Relaxed surfaces of MgCu2Be3 (P6/mmm)

Miller indices refer to the conventional cell with roughly a = 4.5 Å, c = 3.7 Å. A slab's termination, or an adsorbate's site, needn't be the most stable one. Unless it was free, the lattice is the bulk crystal's, which may come from another functional.

A (10-10) slab (9 Be, 6 Cu and 3 Mg atoms), relaxed in r2SCAN with the first 10 atoms held:
18
Lattice="3.746 0 0 0 4.5775 0 0 0 24.8913" pbc="T T F"
Cu 0 2.289 6.025
Be 1.873 1.154 6.592
Be 1.873 3.423 6.592
Cu 0 0 7.151
Be 1.873 0 8.559
Mg 0 2.289 8.581
Cu 0 0 9.874
Be 1.873 1.144 10.535
Be 1.873 3.433 10.535
Cu 0 2.289 11.196
Mg 0 0 12.52
Be 1.873 2.289 12.518
Cu 0 2.289 13.807
Be 1.873 1.163 14.493
Be 1.873 3.415 14.493
Cu 0 0 15.212
Be 1.873 0 16.328
Mg 0 2.289 16.433

A (10-10) slab with Cl added as an adsorbate (36 Be, 1 Cl, 24 Cu and 12 Mg atoms), relaxed in r2SCAN with the first 40 atoms held:
73
Lattice="7.492 4.5775 0 -7.492 4.5775 0 0 0 24.8913" pbc="T T F"
Cu -3.746 2.289 6.025
Cu 0 2.289 6.025
Cu 3.746 2.289 6.025
Cu 0 6.866 6.025
Be -1.873 1.154 6.592
Be 1.873 1.154 6.592
Be -1.873 3.423 6.592
Be 1.873 3.423 6.592
Be -1.873 5.732 6.592
Be 1.873 5.732 6.592
Be -1.873 8.001 6.592
Be 1.873 8.001 6.592
Cu 0 0 7.151
Cu -3.746 4.578 7.151
Cu 0 4.578 7.151
Cu 3.746 4.578 7.151
Mg -3.746 2.289 8.581
Mg 0 2.289 8.581
Mg 3.746 2.289 8.581
Be -5.619 4.578 8.559
Be -1.873 4.578 8.559
Be 1.873 4.578 8.559
Be 5.619 4.578 8.559
Mg 0 6.866 8.581
Cu 0 0 9.874
Cu -3.746 4.578 9.874
Cu 0 4.578 9.874
Cu 3.746 4.578 9.874
Be -1.873 1.144 10.535
Be 1.873 1.144 10.535
Be -5.619 3.433 10.535
Be -1.873 3.433 10.535
Be 1.873 3.433 10.535
Be 5.619 3.433 10.535
Be -1.873 5.722 10.535
Be 1.873 5.722 10.535
Cu -3.746 2.289 11.196
Cu 0 2.289 11.196
Cu 3.746 2.289 11.196
Cu 0 6.866 11.196
Be -1.873 2.3 12.512
Be 1.863 2.282 12.522
Mg -7.486 4.579 12.517
Mg -3.743 4.57 12.528
Mg -0.003 4.57 12.528
Mg 3.74 4.579 12.517
Be -1.873 6.9 12.519
Be 1.883 6.859 12.522
Cu 3.75 2.29 13.824
Cu -0.004 6.868 13.824
Cu -0.014 2.278 13.863
Cu 3.76 6.855 13.863
Be -1.873 5.73 14.416
Be 5.619 5.688 14.417
Be -1.873 3.415 14.531
Be 1.875 3.424 14.471
Be -5.615 5.721 14.498
Be 1.869 5.721 14.498
Be 1.871 8.001 14.471
Be -1.873 7.97 14.645
Cu -3.734 4.556 15.222
Cu -0.012 4.556 15.222
Cu 3.754 4.575 15.182
Cu 7.484 4.575 15.182
Be -5.624 4.56 16.338
Be 1.878 4.56 16.338
Be -1.873 4.755 16.304
Be 5.619 4.714 16.428
Mg 0.169 2.282 16.507
Mg 3.656 2.285 16.458
Mg 0.09 6.862 16.458
Mg 3.577 6.86 16.507
Cl -1.873 1.471 18.004

A (10-10) slab with Cl added as an adsorbate (36 Be, 1 Cl, 24 Cu and 12 Mg atoms), relaxed in r2SCAN with the first 40 atoms held:
73
Lattice="7.492 4.5775 0 -7.492 4.5775 0 0 0 24.8913" pbc="T T F"
Cu -3.746 2.289 6.025
Cu 0 2.289 6.025
Cu 3.746 2.289 6.025
Cu 0 6.866 6.025
Be -1.873 1.154 6.592
Be 1.873 1.154 6.592
Be -1.873 3.423 6.592
Be 1.873 3.423 6.592
Be -1.873 5.732 6.592
Be 1.873 5.732 6.592
Be -1.873 8.001 6.592
Be 1.873 8.001 6.592
Cu 0 0 7.151
Cu -3.746 4.578 7.151
Cu 0 4.578 7.151
Cu 3.746 4.578 7.151
Mg -3.746 2.289 8.581
Mg 0 2.289 8.581
Mg 3.746 2.289 8.581
Be -5.619 4.578 8.559
Be -1.873 4.578 8.559
Be 1.873 4.578 8.559
Be 5.619 4.578 8.559
Mg 0 6.866 8.581
Cu 0 0 9.874
Cu -3.746 4.578 9.874
Cu 0 4.578 9.874
Cu 3.746 4.578 9.874
Be -1.873 1.144 10.535
Be 1.873 1.144 10.535
Be -5.619 3.433 10.535
Be -1.873 3.433 10.535
Be 1.873 3.433 10.535
Be 5.619 3.433 10.535
Be -1.873 5.722 10.535
Be 1.873 5.722 10.535
Cu -3.746 2.289 11.196
Cu 0 2.289 11.196
Cu 3.746 2.289 11.196
Cu 0 6.866 11.196
Mg 0 0.006 12.524
Be -1.859 2.289 12.522
Be 1.873 2.289 12.518
Mg -3.746 4.583 12.524
Mg 0 4.572 12.524
Mg 3.746 4.572 12.524
Be -1.887 6.866 12.522
Be 1.873 6.866 12.496
Cu -3.742 2.289 13.817
Cu -0.004 6.866 13.817
Cu 0.01 2.289 13.86
Cu 3.736 2.289 13.86
Be -1.876 1.156 14.498
Be -1.876 3.422 14.498
Be 1.873 3.441 14.476
Be -5.619 5.714 14.476
Be -1.87 5.733 14.498
Be 1.873 5.744 14.458
Be -1.87 7.999 14.498
Be 1.873 7.989 14.458
Cu 0.007 0.005 15.213
Cu -3.753 4.583 15.213
Cu 0.007 4.572 15.213
Cu 3.739 4.572 15.213
Be -5.619 4.49 16.327
Be -1.873 4.578 16.333
Be 5.619 4.578 16.333
Be 1.873 4.665 16.327
Mg -0.058 2.289 16.519
Mg -3.688 6.866 16.519
Mg 0.003 6.866 16.46
Mg 3.743 6.866 16.46
Cl 1.873 2.289 18.108

A (10-10) slab with Cl added as an adsorbate (36 Be, 1 Cl, 24 Cu and 12 Mg atoms), relaxed in r2SCAN with the first 40 atoms held:
73
Lattice="7.492 4.5775 0 -7.492 4.5775 0 0 0 24.8913" pbc="T T F"
Cu -3.746 2.289 6.025
Cu 0 2.289 6.025
Cu 3.746 2.289 6.025
Cu 0 6.866 6.025
Be -1.873 1.154 6.592
Be 1.873 1.154 6.592
Be -1.873 3.423 6.592
Be 1.873 3.423 6.592
Be -1.873 5.732 6.592
Be 1.873 5.732 6.592
Be -1.873 8.001 6.592
Be 1.873 8.001 6.592
Cu 0 0 7.151
Cu -3.746 4.578 7.151
Cu 0 4.578 7.151
Cu 3.746 4.578 7.151
Mg -3.746 2.289 8.581
Mg 0 2.289 8.581
Mg 3.746 2.289 8.581
Be -5.619 4.578 8.559
Be -1.873 4.578 8.559
Be 1.873 4.578 8.559
Be 5.619 4.578 8.559
Mg 0 6.866 8.581
Cu 0 0 9.874
Cu -3.746 4.578 9.874
Cu 0 4.578 9.874
Cu 3.746 4.578 9.874
Be -1.873 1.144 10.535
Be 1.873 1.144 10.535
Be -5.619 3.433 10.535
Be -1.873 3.433 10.535
Be 1.873 3.433 10.535
Be 5.619 3.433 10.535
Be -1.873 5.722 10.535
Be 1.873 5.722 10.535
Cu -3.746 2.289 11.196
Cu 0 2.289 11.196
Cu 3.746 2.289 11.196
Cu 0 6.866 11.196
Be -1.873 2.289 12.515
Be 1.873 2.288 12.531
Mg -7.487 4.578 12.519
Mg -3.751 4.578 12.519
Mg 0.006 4.578 12.528
Mg 3.74 4.578 12.528
Be -1.873 6.866 12.515
Be 1.873 6.867 12.531
Cu -3.753 2.294 13.822
Cu 0.007 2.284 13.822
Cu -3.753 6.861 13.822
Cu 0.007 6.871 13.822
Be -1.873 1.147 14.473
Be -1.873 3.431 14.473
Be 1.873 3.393 14.547
Be -1.873 5.724 14.473
Be 1.873 5.762 14.547
Be -1.873 8.009 14.473
Be 1.873 1.16 14.578
Be 1.873 7.995 14.578
Cu -7.482 4.578 15.177
Cu -3.756 4.578 15.177
Cu 0.008 4.578 15.219
Cu 3.738 4.578 15.219
Be -1.877 4.578 16.328
Be 1.873 4.578 16.337
Be 5.623 4.578 16.328
Mg -3.59 2.282 16.442
Mg -0.157 2.296 16.442
Mg -3.59 6.873 16.442
Mg -0.157 6.86 16.442
Be -5.619 4.578 16.496
Cl -5.619 4.578 18.427

A (10-10) slab with OH added as an adsorbate (36 Be, 24 Cu, 1 H, 12 Mg and 1 O atoms), relaxed in r2SCAN with the first 40 atoms held:
74
Lattice="7.492 4.5775 0 -7.492 4.5775 0 0 0 24.8913" pbc="T T F"
Cu -3.746 2.289 6.025
Cu 0 2.289 6.025
Cu 3.746 2.289 6.025
Cu 0 6.866 6.025
Be -1.873 1.154 6.592
Be 1.873 1.154 6.592
Be -1.873 3.423 6.592
Be 1.873 3.423 6.592
Be -1.873 5.732 6.592
Be 1.873 5.732 6.592
Be -1.873 8.001 6.592
Be 1.873 8.001 6.592
Cu 0 0 7.151
Cu -3.746 4.578 7.151
Cu 0 4.578 7.151
Cu 3.746 4.578 7.151
Mg -3.746 2.289 8.581
Mg 0 2.289 8.581
Mg 3.746 2.289 8.581
Be -5.619 4.578 8.559
Be -1.873 4.578 8.559
Be 1.873 4.578 8.559
Be 5.619 4.578 8.559
Mg 0 6.866 8.581
Cu 0 0 9.874
Cu -3.746 4.578 9.874
Cu 0 4.578 9.874
Cu 3.746 4.578 9.874
Be -1.873 1.144 10.535
Be 1.873 1.144 10.535
Be -5.619 3.433 10.535
Be -1.873 3.433 10.535
Be 1.873 3.433 10.535
Be 5.619 3.433 10.535
Be -1.873 5.722 10.535
Be 1.873 5.722 10.535
Cu -3.746 2.289 11.196
Cu 0 2.289 11.196
Cu 3.746 2.289 11.196
Cu 0 6.866 11.196
Be -1.863 2.281 12.528
Be 1.873 2.308 12.504
Mg -3.736 4.577 12.512
Mg 0.009 4.57 12.534
Mg 3.737 4.57 12.534
Mg 7.482 4.577 12.512
Be -1.883 6.858 12.528
Be 1.873 6.894 12.522
Cu -3.747 2.292 13.834
Cu 0 6.87 13.834
Cu 0.011 2.273 13.859
Cu -3.757 6.851 13.859
Be -5.619 5.67 14.357
Be 1.873 5.739 14.429
Be -1.877 1.147 14.517
Be -1.864 3.416 14.487
Be 1.873 3.417 14.53
Be -1.87 5.724 14.518
Be -1.882 7.994 14.487
Be 1.873 7.981 14.638
Cu -3.747 4.563 15.174
Cu 0.004 4.556 15.237
Cu 3.742 4.556 15.237
Cu 0 9.14 15.173
Be 1.873 4.754 16.314
Be -1.888 4.557 16.356
Be 5.634 4.557 16.356
Be -5.62 4.796 16.415
Mg -3.684 2.281 16.468
Mg 0.01 2.271 16.507
Mg -3.757 6.849 16.507
Mg -0.062 6.858 16.468
O 1.866 1.469 17.443
H 1.868 1.242 18.38

A (10-10) slab with OH added as an adsorbate (36 Be, 24 Cu, 1 H, 12 Mg and 1 O atoms), relaxed in r2SCAN with the first 40 atoms held:
74
Lattice="7.492 4.5775 0 -7.492 4.5775 0 0 0 24.8913" pbc="T T F"
Cu -3.746 2.289 6.025
Cu 0 2.289 6.025
Cu 3.746 2.289 6.025
Cu 0 6.866 6.025
Be -1.873 1.154 6.592
Be 1.873 1.154 6.592
Be -1.873 3.423 6.592
Be 1.873 3.423 6.592
Be -1.873 5.732 6.592
Be 1.873 5.732 6.592
Be -1.873 8.001 6.592
Be 1.873 8.001 6.592
Cu 0 0 7.151
Cu -3.746 4.578 7.151
Cu 0 4.578 7.151
Cu 3.746 4.578 7.151
Mg -3.746 2.289 8.581
Mg 0 2.289 8.581
Mg 3.746 2.289 8.581
Be -5.619 4.578 8.559
Be -1.873 4.578 8.559
Be 1.873 4.578 8.559
Be 5.619 4.578 8.559
Mg 0 6.866 8.581
Cu 0 0 9.874
Cu -3.746 4.578 9.874
Cu 0 4.578 9.874
Cu 3.746 4.578 9.874
Be -1.873 1.144 10.535
Be 1.873 1.144 10.535
Be -5.619 3.433 10.535
Be -1.873 3.433 10.535
Be 1.873 3.433 10.535
Be 5.619 3.433 10.535
Be -1.873 5.722 10.535
Be 1.873 5.722 10.535
Cu -3.746 2.289 11.196
Cu 0 2.289 11.196
Cu 3.746 2.289 11.196
Cu 0 6.866 11.196
Be -1.873 2.296 12.516
Be 1.872 2.297 12.527
Mg -3.745 4.578 12.526
Mg -0.003 4.578 12.535
Mg 3.742 4.578 12.526
Mg 7.482 4.578 12.509
Be -1.873 6.859 12.516
Be 1.872 6.858 12.527
Cu -3.759 2.298 13.828
Cu 0.008 2.282 13.828
Cu -3.759 6.857 13.828
Cu 0.008 6.873 13.828
Be -1.877 1.149 14.464
Be -1.875 3.437 14.473
Be -1.875 5.718 14.473
Be -1.877 8.006 14.464
Be 1.867 1.15 14.561
Be 1.868 3.389 14.555
Be 1.868 5.766 14.555
Be 1.867 8.005 14.561
Cu -7.489 4.578 15.143
Cu -3.767 4.578 15.205
Cu 0 4.578 15.236
Cu 3.732 4.578 15.208
Be 1.874 4.578 16.344
Be 5.624 4.578 16.317
Mg -3.549 2.265 16.434
Be -1.896 4.578 16.356
Mg -3.549 6.89 16.434
Mg -0.172 2.287 16.455
Be -5.631 4.578 16.54
Mg -0.172 6.869 16.455
O -5.901 4.578 18.003
H -5.176 4.578 18.63
